Relaxed surfaces of V3O4 (I4132)

Miller indices refer to the conventional cell with roughly a = 8.3 Å. A slab's termination, or an adsorbate's site, needn't be the most stable one. Unless it was free, the lattice is the bulk crystal's, which may come from another functional.

A (100) slab (64 O and 48 V atoms), relaxed in r2SCAN:
112
Lattice="8.327 0 0 0 8.3259 0 0 0 29.2953" pbc="T T F"
O 1.015 3.369 7.209
O 3.149 4.957 7.209
O 7.209 1.073 7.297
O 3.227 1.265 7.323
O 0.937 7.061 7.323
O 5.282 7.253 7.297
V 5.167 0.937 7.388
O 5.208 3.129 7.413
V 7.398 3.081 7.43
V 5.092 5.245 7.43
O 7.283 5.197 7.413
V 7.324 7.389 7.388
V 2.902 3.104 7.559
V 1.262 5.222 7.559
V 2.994 1.033 9.295
V 1.17 7.293 9.295
O 5.184 1.046 9.438
V 7.342 1.146 9.366
O 7.222 3.107 9.387
O 5.269 5.219 9.387
V 5.148 7.18 9.366
O 7.306 7.28 9.438
O 1.026 0.921 9.517
O 3.201 3 9.457
V 5.213 3.266 9.495
V 7.278 5.06 9.495
O 0.963 5.326 9.457
O 3.138 7.405 9.517
O 7.298 0.901 11.395
O 5.192 7.425 11.395
O 3.143 1.036 11.513
V 0.991 1.173 11.529
O 5.123 2.975 11.513
V 3.101 3.248 11.483
V 1.063 5.078 11.483
O 7.367 5.351 11.513
V 3.173 7.153 11.529
O 1.02 7.289 11.513
O 1.083 3.125 11.569
O 3.08 5.201 11.569
V 5.339 1.035 11.667
V 7.152 7.291 11.667
V 5.34 3.121 13.47
V 7.151 5.205 13.47
O 1.088 1.042 13.553
O 5.125 1.178 13.623
V 0.992 2.992 13.588
O 3.144 3.119 13.627
O 1.02 5.207 13.627
V 3.172 5.333 13.588
O 7.365 7.148 13.623
O 3.076 7.284 13.553
V 3.107 0.906 13.653
O 7.302 3.264 13.689
O 5.189 5.062 13.689
V 1.057 7.42 13.653
V 5.22 0.906 15.642
O 1.025 3.264 15.606
O 3.139 5.062 15.606
V 7.27 7.42 15.642
O 7.239 1.042 15.743
O 3.202 1.178 15.672
V 7.335 2.992 15.707
O 5.183 3.119 15.669
O 7.307 5.207 15.669
V 5.155 5.333 15.707
O 0.962 7.148 15.672
O 5.251 7.284 15.743
V 2.987 3.121 15.826
V 1.176 5.205 15.826
V 2.988 1.035 17.629
V 1.175 7.291 17.629
O 7.244 3.125 17.727
O 5.247 5.201 17.727
O 5.184 1.036 17.783
V 7.336 1.173 17.766
O 3.204 2.975 17.783
V 5.226 3.248 17.813
V 7.264 5.078 17.813
O 0.96 5.351 17.783
V 5.154 7.153 17.766
O 7.307 7.289 17.783
O 1.029 0.901 17.9
O 3.135 7.425 17.9
O 7.301 0.921 19.778
O 5.126 3 19.839
V 3.115 3.266 19.8
V 1.049 5.06 19.8
O 7.364 5.326 19.839
O 5.189 7.405 19.778
O 3.143 1.046 19.857
V 0.985 1.146 19.93
O 1.105 3.107 19.908
O 3.058 5.219 19.908
V 3.179 7.18 19.93
O 1.021 7.28 19.857
V 5.333 1.033 20
V 7.157 7.293 20
V 5.426 3.104 21.736
V 7.065 5.222 21.736
V 3.161 0.937 21.908
V 0.929 3.081 21.866
O 3.119 3.129 21.882
O 1.044 5.197 21.882
V 3.235 5.245 21.866
V 1.003 7.389 21.908
O 1.119 1.073 21.998
O 5.1 1.265 21.973
O 7.39 7.061 21.973
O 3.045 7.253 21.998
O 7.312 3.369 22.086
O 5.178 4.957 22.086

A (100) slab (64 O and 48 V atoms, net moment 4.3 μB), relaxed in r2SCAN:
112
Lattice="8.327 0 0 0 8.3259 0 0 0 29.4054" pbc="T T F"
O 1.298 1.078 7.209
O 2.865 7.248 7.209
O 4.965 1.152 7.416
V 1.08 3.075 7.444
V 5.341 3.08 7.434
O 7.347 3.222 7.375
O 5.143 5.104 7.375
V 7.15 5.246 7.434
V 3.083 5.251 7.444
O 7.526 7.174 7.416
O 3.151 3.115 7.527
O 1.013 5.211 7.527
V 3.14 0.81 7.593
V 1.023 7.516 7.593
V 5.216 0.909 9.438
O 1.037 3.277 9.416
O 3.127 5.049 9.416
V 7.274 7.416 9.438
O 7.238 1.035 9.524
O 3.169 1.121 9.458
V 7.356 2.988 9.453
O 5.196 3.108 9.486
O 7.295 5.218 9.486
V 5.135 5.338 9.453
O 0.995 7.205 9.458
O 5.252 7.291 9.524
V 3.045 3.101 9.629
V 1.119 5.225 9.629
V 2.992 1.018 11.468
V 7.333 1.179 11.546
O 7.232 3.122 11.484
O 5.259 5.204 11.484
V 5.158 7.147 11.546
V 1.171 7.307 11.468
O 5.189 1.032 11.591
O 3.212 2.973 11.598
V 5.218 3.258 11.638
V 7.272 5.067 11.638
O 0.951 5.353 11.598
O 7.301 7.293 11.591
O 1.024 0.93 11.666
O 3.139 7.396 11.666
O 7.303 0.907 13.555
O 3.14 1.037 13.639
O 5.119 2.983 13.645
V 3.105 3.248 13.61
V 1.059 5.078 13.61
O 7.372 5.343 13.645
O 1.024 7.289 13.639
O 5.188 7.418 13.555
V 0.991 1.178 13.676
O 1.083 3.127 13.711
O 3.081 5.199 13.711
V 3.173 7.148 13.676
V 5.336 1.039 13.79
V 7.154 7.287 13.79
V 5.336 3.124 15.615
V 7.154 5.201 15.615
O 1.083 1.036 15.695
V 0.991 2.985 15.729
V 3.173 5.341 15.729
O 3.081 7.29 15.695
V 3.105 0.915 15.795
O 5.119 1.18 15.761
O 3.14 3.126 15.766
O 1.024 5.2 15.766
O 7.372 7.146 15.761
V 1.059 7.411 15.795
O 7.303 3.256 15.851
O 5.188 5.07 15.851
O 1.024 3.233 17.74
O 3.139 5.092 17.74
V 5.218 0.904 17.768
O 3.212 1.19 17.807
O 5.189 3.131 17.814
O 7.301 5.195 17.814
O 0.951 7.136 17.807
V 7.272 7.421 17.768
O 7.232 1.041 17.922
V 7.333 2.984 17.859
V 2.992 3.144 17.938
V 1.171 5.181 17.938
V 5.158 5.342 17.859
O 5.259 7.284 17.922
V 3.045 1.062 19.776
V 1.119 7.264 19.776
O 5.196 1.055 19.919
O 3.169 3.042 19.948
O 7.238 3.128 19.882
O 5.252 5.198 19.882
O 0.995 5.284 19.948
O 7.295 7.271 19.919
O 1.037 0.886 19.989
V 7.356 1.175 19.952
V 5.216 3.253 19.968
V 7.274 5.072 19.968
V 5.135 7.151 19.952
O 3.127 7.44 19.989
V 3.14 3.353 21.812
V 1.023 4.973 21.812
O 3.151 1.048 21.878
O 1.013 7.278 21.878
O 7.347 0.941 22.031
V 1.08 1.088 21.961
V 5.341 1.083 21.972
O 4.965 3.011 21.989
O 7.526 5.315 21.989
V 3.083 7.238 21.961
V 7.15 7.243 21.972
O 5.143 7.385 22.031
O 1.298 3.085 22.196
O 2.865 5.241 22.196
